Relaxed point defects in La3AlSe6 (Cmc21)

Each is one defect in a periodic cell, named by the atoms that it adds and removes. Nearby atoms may have rearranged, and its site needn't be the most stable one. Unless it was free, the lattice is the bulk crystal's, which may come from another functional.

As in place of one Se atom (Al6AsLa18Se35, atomic moments summing to 0.5 μB), relaxed in r2SCAN:
60
Lattice="-5.8395 7.2434 -7.0073 -5.8395 -7.2434 -7.0073 -11.6789 0 7.0073" pbc="T T T"
Se -13.558 0.368 -11.997
La -11.672 -1.481 -10.52
Se -17.523 -0.604 -8.769
Se -7.702 -3.781 -8.459
Se -13.571 -0.378 -8.49
Se -9.787 -0.387 -8.474
Se -9.775 3.412 -8.487
La -11.679 1.466 -7.015
La -19.659 -1.456 -6.462
La -15.373 -1.449 -6.454
La -9.475 5.766 -6.499
La -8 -1.455 -6.418
Al -11.68 -4.356 -6.184
Al -5.827 2.848 -6.091
Al -17.518 2.852 -6.134
Se -17.516 0.606 -5.218
Se -5.834 0.59 -5.129
Se -13.569 -3.456 -5.029
Se -9.805 -3.455 -5.003
Se -17.516 -3.132 -4.981
Se -5.839 -3.136 -4.969
Se -21.455 0.362 -4.975
Se -13.568 0.368 -4.977
Se -9.809 0.371 -4.968
Se -15.625 3.774 -5.005
Se -7.719 3.795 -5.002
Se -11.675 4.12 -5.03
La -11.696 -1.488 -3.511
La -13.836 -5.787 -2.974
La -9.521 -5.803 -2.971
La -19.664 1.436 -2.933
La -15.368 1.444 -2.938
La -8.034 1.5 -2.922
La -3.637 1.501 -2.916
Al -11.691 4.384 -2.655
Al -17.503 -2.857 -2.602
Al -5.839 -2.864 -2.57
As -5.838 -0.504 -1.801
Se -17.513 -0.617 -1.671
Se -11.677 -4.124 -1.508
Se -15.605 -3.796 -1.493
Se -7.748 -3.832 -1.488
Se -13.578 -0.381 -1.467
Se -9.841 -0.36 -1.478
Se -1.829 -0.363 -1.477
Se -17.517 3.105 -1.465
Se -5.837 3.213 -1.536
Se -13.575 3.451 -1.515
Se -9.823 3.462 -1.48
Se -15.614 6.878 -1.484
La -17.49 -5.76 0.007
La -11.705 1.48 -0.002
La -8.036 -1.481 0.508
La -15.354 -1.464 0.587
Se -5.837 0.584 1.602
Se -13.564 -3.464 2.012
Se -13.553 0.36 2.044
Se -9.798 0.358 2.019
Se -15.609 3.802 2
La -11.663 -1.505 3.494
